Relaxed crystal structures

ZnTa2O6 (Pbcn), relaxed in r2SCAN:
{"group": "Pbcn", "cell": {"a": 4.707, "b": 17.119, "c": 5.059}, "sites": [["Zn", "4c", 0, 0.1022, 0.25], ["Ta", "4c", 0, 0.444, 0.25], ["Ta", "4c", 0, 0.7802, 0.25], ["O", "8d", 0.2188, 0.4646, 0.5719], ["O", "8d", 0.2299, 0.1286, 0.5987], ["O", "8d", 0.239, 0.2106, 0.0738]]}

WRe2O6 (Pbcn), relaxed in r2SCAN:
{"group": "Pbcn", "cell": {"a": 4.838, "b": 17.011, "c": 4.619}, "sites": [["W", "4c", 0, 0.1317, 0.25], ["Re", "4c", 0, 0.4641, 0.25], ["Re", "4c", 0, 0.7979, 0.25], ["O", "8d", 0.2558, 0.4528, 0.5899], ["O", "8d", 0.2571, 0.1192, 0.5926], ["O", "8d", 0.2528, 0.2129, 0.1008]]}

W2Re4C3 (Pbcn), relaxed in r2SCAN:
{"group": "Pbcn", "cell": {"a": 4.941, "b": 17.406, "c": 5.04}, "sites": [["C", "4c", 0, 0.1275, 0.25], ["C", "4c", 0, 0.4547, 0.25], ["C", "4c", 0, 0.7908, 0.25], ["W", "8d", 0.2625, 0.4619, 0.5893], ["Re", "8d", 0.2777, 0.1333, 0.5743], ["Re", "8d", 0.2684, 0.2038, 0.0799]]}

W2Re4B3 (Pbcn), relaxed in r2SCAN:
{"group": "Pbcn", "cell": {"a": 4.711, "b": 18.051, "c": 5.288}, "sites": [["B", "4c", 0, 0.1292, 0.25], ["B", "4c", 0, 0.4565, 0.25], ["B", "4c", 0, 0.7933, 0.25], ["W", "8d", 0.2672, 0.4613, 0.5776], ["Re", "8d", 0.2684, 0.1303, 0.5701], ["Re", "8d", 0.2656, 0.2059, 0.0736]]}

W2Re4B3 (Ibam), relaxed in r2SCAN:
{"group": "Ibam", "cell": {"a": 5.518, "b": 16.551, "c": 4.625}, "sites": [["B", "4a", 0, 0, 0.25], ["B", "8g", 0, 0.3321, 0.25], ["Re", "8j", 0.1659, 0.2234, 0], ["Re", "8j", 0.1681, 0.5556, 0], ["W", "8j", 0.1674, 0.8885, 0]]}

W2Re4BeB2 (Pbcn), relaxed in r2SCAN:
{"group": "Pbcn", "cell": {"a": 5.567, "b": 16.692, "c": 4.618}, "sites": [["B", "4c", 0, -0.0007, 0.25], ["Be", "4c", 0, 0.3334, 0.25], ["B", "4c", 0, 0.6673, 0.25], ["Re", "8d", 0.1661, 0.2233, -0.0037], ["Re", "8d", 0.1697, 0.5543, 0.0013], ["W", "8d", 0.1632, 0.889, -0.0035]]}

Re6BeB2 (Pbcn), relaxed in r2SCAN:
{"group": "Pbcn", "cell": {"a": 5.549, "b": 16.643, "c": 4.546}, "sites": [["B", "4c", 0, -0.0005, 0.25], ["Be", "4c", 0, 0.3342, 0.25], ["B", "4c", 0, 0.6664, 0.25], ["Re", "8d", 0.1632, 0.2209, -0.0003], ["Re", "8d", 0.1662, 0.5538, 0.0034], ["Re", "8d", 0.1612, 0.8888, -0.0016]]}

Re2B (I4/mcm), relaxed in r2SCAN:
{"group": "I4/mcm", "cell": {"a": 5.495, "c": 4.566}, "sites": [["B", "4a", 0, 0, 0.25], ["Re", "8h", 0.165, 0.665, 0]]}

Re4Os2BeB2 (Pbcn), relaxed in r2SCAN:
{"group": "Pbcn", "cell": {"a": 5.588, "b": 16.66, "c": 4.484}, "sites": [["B", "4c", 0, -0.0005, 0.25], ["Be", "4c", 0, 0.3307, 0.25], ["B", "4c", 0, 0.6697, 0.25], ["Os", "8d", 0.1593, 0.2175, -0.0018], ["Re", "8d", 0.1617, 0.553, 0.0026], ["Re", "8d", 0.1596, 0.8895, -0.0032]]}

W2Re2Os2BeB2 (Pbcn), relaxed in r2SCAN:
{"group": "Pbcn", "cell": {"a": 5.59, "b": 16.662, "c": 4.564}, "sites": [["B", "4c", 0, -0.0009, 0.25], ["Be", "4c", 0, 0.3309, 0.25], ["B", "4c", 0, 0.669, 0.25], ["Os", "8d", 0.1591, 0.2216, -0.0053], ["Re", "8d", 0.167, 0.5536, 0.0004], ["W", "8d", 0.1619, 0.8883, -0.0048]]}

Re6CoB2 (Pbcn), relaxed in r2SCAN:
{"group": "Pbcn", "cell": {"a": 5.648, "b": 16.916, "c": 4.542}, "sites": [["B", "4c", 0, -0.0019, 0.25], ["Co", "4c", 0, 0.3375, 0.25], ["B", "4c", 0, 0.6672, 0.25], ["Re", "8d", 0.1581, 0.2193, 0.0042], ["Re", "8d", 0.1713, 0.5514, 0.0146], ["Re", "8d", 0.1548, 0.891, 0.0003]]}

Re6SiB2 (Pbcn), relaxed in r2SCAN:
{"group": "Pbcn", "cell": {"a": 5.668, "b": 17.078, "c": 4.537}, "sites": [["B", "4c", 0, -0.0015, 0.25], ["Si", "4c", 0, 0.3344, 0.25], ["B", "4c", 0, 0.6681, 0.25], ["Re", "8d", 0.1552, 0.2167, 0.0002], ["Re", "8d", 0.1631, 0.5508, 0.0086], ["Re", "8d", 0.1545, 0.8909, -0.0057]]}

Re6BeB2 (I4/mcm), relaxed in r2SCAN:
{"group": "I4/mcm", "cell": {"a": 5.545, "c": 13.658}, "sites": [["Be", "4a", 0, 0, 0.25], ["B", "8f", 0, 0, 0.0883], ["Re", "8h", 0.1651, 0.6651, 0], ["Re", "16l", 0.1628, 0.6628, 0.3346]]}

Re6BeB2 (Fddd), relaxed in r2SCAN:
{"group": "Fddd", "origin": 1, "cell": {"a": 13.601, "b": 7.899, "c": 15.635}, "sites": [["Be", "16g", 0, 0, 0.3737], ["B", "32h", 0.33, -0.0118, 0.3763], ["Re", "16g", 0, 0, 0.0829], ["Re", "32h", 0.3331, 0.001, 0.082], ["Re", "16f", 0, 0.3292, 0], ["Re", "32h", 0.3343, 0.3325, 0.0031]]}

Re2B (Fddd), relaxed in r2SCAN:
{"group": "Fddd", "origin": 2, "cell": {"a": 4.52, "b": 7.88, "c": 15.492}, "sites": [["B", "16g", 0.125, 0.125, 0.5007], ["Re", "16g", 0.125, 0.125, 0.0417], ["Re", "16f", 0.125, 0.4559, 0.125]]}

Re6BeB2 (P6222), relaxed in r2SCAN:
{"group": "P6_222", "cell": {"a": 7.869, "c": 11.746}, "sites": [["Be", "3b", 0, 0, 0.5], ["Be", "3d", 0.5, 0, 0.5], ["B", "6j", 0.1599, 0.3198, 0.5], ["B", "6j", 0.341, 0.682, 0.5], ["Re", "6f", 0.5, 0, 0.1101], ["Re", "12k", 0.1683, 0.3349, 0.109], ["Re", "6g", 0.1724, 0, 0], ["Re", "12k", 0.5019, 0.6679, 0.0035]]}
